Relaxed point defects in Li3PaS4 (P2/c)

Each is one defect in a periodic cell, named by the atoms that it adds and removes. Nearby atoms may have rearranged, and its site needn't be the most stable one. Unless it was free, the lattice is the bulk crystal's, which may come from another functional.

Lu in place of one Pa atom (Li18LuPa5S24, charge -2), loosely relaxed in r2SCAN:
48
Lattice="-6.4967 7.6234 -0.0119 2.2986 7.6234 -6.2664 -4.1981 -7.6234 -6.2784" pbc="T T T"
Li -2.344 0.765 -11.007
Pa -5.715 2.68 -10.964
Li -5.755 6.914 -10.944
S -4.618 0.932 -9.477
S -4.619 8.586 -9.454
S -7.875 2.931 -9.418
S -1.385 2.965 -9.403
S -4.758 4.651 -9.405
S -7.952 6.629 -9.355
Li -6.746 8.516 -7.991
Pa -0.329 4.891 -7.931
Li -3.66 6.941 -7.93
Li -3.662 10.319 -7.942
Li -3.559 -4.928 -7.75
Li -3.565 -0.809 -7.807
Li -3.624 2.742 -7.841
Pa -6.894 4.896 -7.783
Li -6.996 0.929 -7.706
S -5.889 -4.662 -6.287
S -2.538 -2.903 -6.297
S -5.773 -0.956 -6.336
S -5.874 2.97 -6.286
S -2.474 4.66 -6.288
S 0.684 6.64 -6.328
S -5.771 6.666 -6.321
S -5.861 10.568 -6.277
S -2.502 12.267 -6.272
S -9.133 0.952 -6.249
S -2.616 0.958 -6.226
S -2.601 8.573 -6.223
Li -4.697 -2.76 -4.717
Li -1.533 -0.935 -4.707
Li -4.898 0.808 -4.674
Lu -8.029 2.696 -4.714
Pa -1.519 2.687 -4.712
Li -4.861 4.866 -4.697
Li -1.493 6.723 -4.747
Li -4.776 8.374 -4.727
Li -4.765 12.528 -4.716
S -0.429 0.952 -3.188
S -3.755 -0.943 -3.115
S -3.649 2.96 -3.134
S -6.999 4.722 -3.141
S -0.536 4.671 -3.142
S -3.748 6.677 -3.104
Li -2.667 0.839 -1.576
Pa -2.676 4.945 -1.579
Li -5.938 6.901 -1.522

Lu in place of one Pa atom (Li18LuPa5S24), relaxed in r2SCAN:
48
Lattice="-6.4967 7.6234 -0.0119 2.2986 7.6234 -6.2664 -4.1981 -7.6234 -6.2784" pbc="T T T"
Pa -5.696 2.635 -10.97
Li -5.724 6.214 -10.938
Li -2.381 0.754 -10.846
S -5.079 8.385 -10.116
S -4.611 0.905 -9.461
S -7.846 2.892 -9.407
S -1.374 3.068 -9.386
S -4.716 4.601 -9.403
S -8.006 6.581 -9.353
Li -3.683 -4.632 -8.018
Pa -0.368 4.967 -7.865
Li -6.984 8.508 -7.947
Li -3.575 -0.848 -7.816
Li -6.748 0.906 -7.751
Li -3.619 2.766 -7.843
Pa -6.878 4.887 -7.817
Li -3.575 10.565 -7.682
Li -3.54 6.61 -7.63
S -2.612 -2.887 -6.378
S -5.727 -1.015 -6.363
S -5.788 6.735 -6.377
S -5.866 -4.69 -6.301
S -5.849 3.042 -6.255
S -2.505 4.725 -6.25
S 0.781 6.711 -6.346
S -2.65 8.598 -6.272
S -5.889 10.594 -6.287
S -2.617 0.974 -6.236
S -2.505 12.256 -6.245
S -8.665 0.767 -5.556
Li -4.854 0.79 -4.841
Li -4.726 -2.738 -4.688
Li -1.527 -0.817 -4.725
Pa -1.54 2.713 -4.718
Lu -8.022 3.115 -4.704
Li -4.804 4.94 -4.734
Li -1.5 6.731 -4.727
Li -4.777 8.403 -4.711
Li -4.792 12.511 -4.722
S -0.413 1.026 -3.152
S -3.696 2.967 -3.152
S -0.56 4.71 -3.189
S -3.829 -0.88 -3.057
S -6.939 4.778 -3.054
S -3.765 6.727 -3.026
Li -6.031 6.681 -1.772
Li -2.67 0.903 -1.574
Pa -2.678 4.922 -1.583

Lu in place of one Pa atom (Li18LuPa5S24, charge +2), loosely relaxed in r2SCAN:
48
Lattice="-6.4967 7.6234 -0.0119 2.2986 7.6234 -6.2664 -4.1981 -7.6234 -6.2784" pbc="T T T"
Li -5.866 6.755 -11.485
Li -2.502 0.886 -11.386
Pa -5.637 2.689 -10.99
S -7.546 7 -9.553
S -4.548 0.911 -9.539
S -7.812 3.139 -9.474
S -1.381 2.705 -9.443
S -4.6 4.601 -9.383
S -6.541 8.759 -9.134
Li -3.579 -4.886 -7.921
Pa -0.261 4.845 -7.856
Li -7.006 0.928 -7.771
Li -3.705 2.637 -7.781
Pa -6.687 4.883 -7.799
Li -3.73 -0.713 -7.742
Li -3.475 10.549 -7.684
Li -3.344 6.578 -7.566
Li -6.815 8.388 -6.866
S -2.453 -2.742 -6.418
S -9.133 1.025 -6.401
S 0.772 6.604 -6.359
S -5.806 -4.597 -6.29
S -5.853 -0.859 -6.296
S -5.855 2.916 -6.283
S -2.409 4.637 -6.297
S -5.534 6.574 -6.295
S -2.562 8.62 -6.288
S -2.464 12.31 -6.281
S -2.565 0.953 -6.213
S -5.82 10.532 -6.218
Lu -8.134 2.873 -5.021
Li -4.826 -2.589 -4.904
Li -4.8 12.367 -4.896
Li -4.534 0.706 -4.836
Pa -1.505 2.735 -4.656
Li -1.474 6.735 -4.721
Li -1.616 -0.941 -4.622
Li -4.824 4.768 -4.591
Li -4.663 8.389 -4.648
S -0.437 0.909 -3.24
S -3.777 -1.088 -3.117
S -3.661 2.916 -3.116
S -6.997 4.437 -3.124
S -0.477 4.71 -3.13
S -3.714 6.664 -3.116
Li -2.653 0.861 -1.605
Pa -2.639 4.957 -1.585
Li -5.865 6.93 -1.617

Lu in place of one Pa atom (Li18LuPa5S24, charge +4), loosely relaxed in r2SCAN:
48
Lattice="-6.4967 7.6234 -0.0119 2.2986 7.6234 -6.2664 -4.1981 -7.6234 -6.2784" pbc="T T T"
S -6.839 7.845 -11.259
Li -2.873 1.015 -11.027
Pa -5.776 2.602 -10.996
Li -5.623 5.807 -10.959
S -7.757 6.91 -9.67
S -4.675 0.895 -9.435
S -7.887 2.999 -9.427
S -1.304 2.961 -9.371
S -4.696 4.524 -9.337
Li -3.719 -4.579 -8.045
Li -6.695 1.079 -8.03
Pa -0.334 4.935 -7.862
Li -3.568 -0.587 -7.799
Li -3.526 2.734 -7.828
Pa -6.817 4.842 -7.797
Li -3.593 10.498 -7.701
Li -3.478 6.588 -7.604
Li -7.024 8.681 -7.63
S -2.597 -2.829 -6.41
S -5.774 6.696 -6.412
S 0.809 6.724 -6.37
S -5.89 -4.571 -6.26
S -5.948 2.955 -6.302
S -2.658 8.575 -6.288
S -5.838 10.584 -6.269
S -2.547 12.228 -6.301
S -2.544 0.986 -6.221
S -2.468 4.702 -6.249
S -6.036 -0.624 -5.94
Li -4.825 12.501 -4.86
Lu -8.095 3.087 -4.761
Li -1.484 6.704 -4.783
Li -1.445 -0.818 -4.716
Pa -1.459 2.774 -4.695
Li -4.806 4.882 -4.737
Li -4.809 8.417 -4.727
Li -4.275 0.885 -4.592
Li -4.714 -2.805 -4.502
S -7.116 0.404 -4.503
S -3.685 2.989 -3.162
S -0.399 1.067 -3.137
S -6.948 4.662 -3.133
S -0.591 4.83 -3.093
S -3.814 -0.929 -3.045
S -3.789 6.765 -2.943
Li -6.087 6.687 -1.854
Li -2.639 0.866 -1.597
Pa -2.762 4.909 -1.603

Lu in place of one Pa atom (Li18LuPa5S24, charge -1, atomic moments summing to 0.7 μB), loosely relaxed in r2SCAN:
48
Lattice="-6.4967 7.6234 -0.0119 2.2986 7.6234 -6.2664 -4.1981 -7.6234 -6.2784" pbc="T T T"
Pa -5.706 2.663 -10.97
Li -5.769 6.752 -10.964
Li -2.377 0.789 -10.948
S -4.614 0.921 -9.483
S -4.654 8.575 -9.493
S -7.869 2.935 -9.416
S -1.376 2.968 -9.409
S -4.754 4.634 -9.399
S -7.927 6.644 -9.365
Pa -0.349 4.909 -7.913
Li -3.662 6.897 -7.926
Li -6.778 8.541 -7.948
Li -3.661 10.39 -7.886
Li -3.573 -4.865 -7.795
Li -3.562 -0.814 -7.801
Li -3.611 2.745 -7.846
Pa -6.883 4.898 -7.786
Li -6.976 0.916 -7.745
S -5.878 -4.664 -6.296
S -2.551 -2.893 -6.315
S -5.805 -0.945 -6.321
S -5.877 2.965 -6.279
S -2.474 4.653 -6.273
S 0.712 6.646 -6.332
S -5.772 6.665 -6.316
S -5.857 10.567 -6.279
S -2.503 12.269 -6.265
S -9.123 0.947 -6.211
S -2.61 0.955 -6.222
S -2.618 8.575 -6.248
Li -1.489 6.713 -4.753
Li -4.693 -2.761 -4.72
Li -1.529 -0.923 -4.707
Li -4.867 0.829 -4.719
Pa -1.515 2.684 -4.718
Lu -8.03 2.78 -4.724
Li -4.858 4.853 -4.683
Li -4.771 8.37 -4.716
Li -4.768 12.511 -4.732
S -0.417 0.972 -3.168
S -3.763 -0.937 -3.114
S -3.657 2.95 -3.135
S -6.987 4.714 -3.131
S -0.544 4.677 -3.147
S -3.751 6.667 -3.089
Li -2.666 0.85 -1.579
Pa -2.679 4.941 -1.578
Li -5.929 6.864 -1.546

Lu in place of one Pa atom (Li18LuPa5S24, charge +1, atomic moments summing to 0.6 μB), loosely relaxed in r2SCAN:
48
Lattice="-6.4967 7.6234 -0.0119 2.2986 7.6234 -6.2664 -4.1981 -7.6234 -6.2784" pbc="T T T"
Pa -5.707 2.634 -10.987
Li -5.676 6.144 -10.94
Li -2.547 0.772 -10.796
S -5.075 8.382 -10.146
S -4.622 0.897 -9.456
S -7.846 2.898 -9.417
S -1.346 3.028 -9.386
S -4.707 4.58 -9.392
S -7.96 6.607 -9.379
Li -3.686 -4.619 -8.042
Li -6.623 0.916 -7.902
Li -3.584 -0.863 -7.824
Li -3.616 2.761 -7.84
Pa -6.874 4.884 -7.825
Pa -0.375 4.962 -7.847
Li -7.103 8.523 -7.796
Li -3.572 10.573 -7.674
Li -3.528 6.604 -7.608
S -2.622 -2.873 -6.398
S -5.784 6.725 -6.384
S -5.861 -4.68 -6.291
S -5.769 -0.986 -6.34
S -5.892 3 -6.259
S -2.513 4.719 -6.252
S 0.787 6.711 -6.346
S -2.649 8.6 -6.285
S -5.892 10.588 -6.285
S -2.611 0.973 -6.237
S -2.508 12.262 -6.247
S -8.631 0.724 -5.458
Li -4.686 0.772 -4.88
Li -4.746 -2.757 -4.692
Li -1.514 -0.8 -4.711
Pa -1.531 2.732 -4.712
Lu -8.04 3.177 -4.719
Li -4.793 4.936 -4.714
Li -1.507 6.725 -4.738
Li -4.78 8.42 -4.714
Li -4.788 12.505 -4.737
S -3.701 2.976 -3.161
S -0.564 4.732 -3.183
S -3.836 -0.9 -3.065
S -0.42 1.035 -3.145
S -6.946 4.779 -3.057
S -3.775 6.744 -3.013
Li -6.049 6.69 -1.807
Li -2.671 0.908 -1.577
Pa -2.684 4.933 -1.579

Lu in place of one Pa atom (Li18LuPa5S24, charge +3, atomic moments summing to 0.7 μB), loosely relaxed in r2SCAN:
48
Lattice="-6.4967 7.6234 -0.0119 2.2986 7.6234 -6.2664 -4.1981 -7.6234 -6.2784" pbc="T T T"
Li -2.825 0.943 -11.099
Li -5.041 5.973 -11.134
Pa -5.764 2.671 -11.029
S -6.463 7.746 -10.631
S -4.659 0.897 -9.53
S -7.895 3.008 -9.456
S -7.909 6.89 -9.492
S -4.902 8.424 -9.539
S -1.376 3.018 -9.426
S -4.72 4.546 -9.332
Li -3.704 -4.617 -8.105
Li -6.617 0.88 -7.992
Li -3.56 2.711 -7.888
Pa -0.415 4.978 -7.89
Li -3.777 -0.706 -7.726
Pa -6.826 4.761 -7.747
Li -3.576 6.679 -7.679
Li -3.611 10.636 -7.668
Li -6.969 8.699 -7.615
S -2.569 -2.977 -6.396
S -5.762 -0.937 -6.382
S -5.816 6.632 -6.365
S 0.785 6.73 -6.418
S -5.894 -4.657 -6.307
S -2.589 0.976 -6.273
S -5.968 2.812 -6.264
S -2.535 4.731 -6.29
S -2.699 8.656 -6.326
S -5.896 10.631 -6.305
S -2.469 12.375 -6.245
Li -4.672 0.792 -4.877
Li -4.839 12.502 -4.897
Li -4.592 -2.776 -4.783
Li -1.564 6.728 -4.791
Li -1.528 -0.814 -4.734
Pa -1.542 2.758 -4.742
Li -4.772 4.902 -4.696
Li -4.813 8.417 -4.747
Lu -8.018 3.017 -4.63
S -0.433 1.052 -3.197
S -3.716 2.995 -3.188
S -0.541 4.776 -3.206
S -3.845 -0.884 -3.118
S -6.986 4.749 -3.118
S -3.778 6.768 -3.063
Li -6.069 6.708 -1.89
Li -2.7 0.935 -1.635
Pa -2.692 4.946 -1.646
